Relaxed surfaces of TiAu12 (Im-3)

Miller indices refer to the conventional cell with roughly a = 7.7 Å. A slab's termination, or an adsorbate's site, needn't be the most stable one. Unless it was free, the lattice is the bulk crystal's, which may come from another functional.

A (110) slab with O added as an adsorbate (24 Au, 1 O and 2 Ti atoms), relaxed in RPBE with the first 19 atoms held:
27
Lattice="6.8254 0 0 -2.2751 6.435 0 0 0 25.75" pbc="T T F"
Au -1.781 6.085 6.229
Au -0.521 2.175 7.152
Au 2.326 6.201 7.152
Au 2.283 1.388 7.727
Au 4.003 3.82 7.727
Au -0.006 4.831 8.102
Ti -2.266 6.428 8.815
Au 4.566 1.598 9.514
Au 0.615 2.564 9.854
Au 2.338 5 9.854
Au 2.233 0.172 10.55
Au 5.133 4.272 10.55
Au 6.227 0.423 11.538
Au 2.873 2.795 11.712
Au 0.042 3.046 12.7
Au 1.692 5.38 12.7
Au 1.66 0.653 13.396
Au 4.488 4.653 13.396
Au 4.534 1.62 13.736
Ti 2.348 3.211 14.48
Au -0.008 4.875 14.985
Au 0.029 1.583 15.419
Au 2.792 5.76 15.541
Au 2.825 1.017 16.116
Au 4.138 3.51 16.707
Au 1.435 3.549 17.008
O -0.657 2.892 17.122

A (110) slab with O added as an adsorbate (24 Au, 1 O and 2 Ti atoms), relaxed in RPBE with the first 19 atoms held:
27
Lattice="6.8254 0 0 -2.2751 6.435 0 0 0 25.75" pbc="T T F"
Au -1.781 6.085 6.229
Au -0.521 2.175 7.152
Au 2.326 6.201 7.152
Au 2.283 1.388 7.727
Au 4.003 3.82 7.727
Au -0.006 4.831 8.102
Ti -2.266 6.428 8.815
Au 4.566 1.598 9.514
Au 0.615 2.564 9.854
Au 2.338 5 9.854
Au 2.233 0.172 10.55
Au 5.133 4.272 10.55
Au 6.227 0.423 11.538
Au 2.873 2.795 11.712
Au 0.042 3.046 12.7
Au 1.692 5.38 12.7
Au 1.66 0.653 13.396
Au 4.488 4.653 13.396
Au 4.534 1.62 13.736
Ti 2.265 3.232 14.429
Au 0.002 4.836 15.104
Au 0.086 1.881 15.543
Au 3.071 5.859 15.492
Au 4.543 3.437 16.101
Au 2.681 1.094 16.172
O 4.53 0.651 17.013
Au 1.79 3.721 17.007

A (110) slab (24 Au and 2 Ti atoms), relaxed in RPBE with the first 19 atoms held:
26
Lattice="6.8254 0 0 -2.2751 6.435 0 0 0 25.75" pbc="T T F"
Au -1.781 6.085 6.229
Au -0.521 2.175 7.152
Au 2.326 6.201 7.152
Au 2.283 1.388 7.727
Au 4.003 3.82 7.727
Au -0.006 4.831 8.102
Ti -2.266 6.428 8.815
Au 4.566 1.598 9.514
Au 0.615 2.564 9.854
Au 2.338 5 9.854
Au 2.233 0.172 10.55
Au 5.133 4.272 10.55
Au 6.227 0.423 11.538
Au 2.873 2.795 11.712
Au 0.042 3.046 12.7
Au 1.692 5.38 12.7
Au 1.66 0.653 13.396
Au 4.488 4.653 13.396
Au 4.534 1.62 13.736
Ti 2.261 3.229 14.43
Au -0.011 4.834 15.148
Au -0.016 1.843 15.526
Au 2.815 5.838 15.524
Au 2.787 1.051 16.097
Au 4.487 3.458 16.102
Au 1.765 3.579 17.014

A (110) slab with CO added as an adsorbate (24 Au, 1 C, 1 O and 2 Ti atoms), relaxed in RPBE with the first 19 atoms held:
28
Lattice="6.8254 0 0 -2.2751 6.435 0 0 0 25.75" pbc="T T F"
Au -1.781 6.085 6.229
Au -0.521 2.175 7.152
Au 2.326 6.201 7.152
Au 2.283 1.388 7.727
Au 4.003 3.82 7.727
Au -0.006 4.831 8.102
Ti -2.266 6.428 8.815
Au 4.566 1.598 9.514
Au 0.615 2.564 9.854
Au 2.338 5 9.854
Au 2.233 0.172 10.55
Au 5.133 4.272 10.55
Au 6.227 0.423 11.538
Au 2.873 2.795 11.712
Au 0.042 3.046 12.7
Au 1.692 5.38 12.7
Au 1.66 0.653 13.396
Au 4.488 4.653 13.396
Au 4.534 1.62 13.736
Ti 2.246 3.238 14.455
Au 0.013 4.815 15.169
Au -0.004 1.865 15.529
Au 2.789 5.817 15.526
Au 2.775 1.059 16.082
Au 4.476 3.464 16.083
Au 1.785 3.562 17.178
C 1.437 3.822 19.131
O 1.215 3.992 20.246
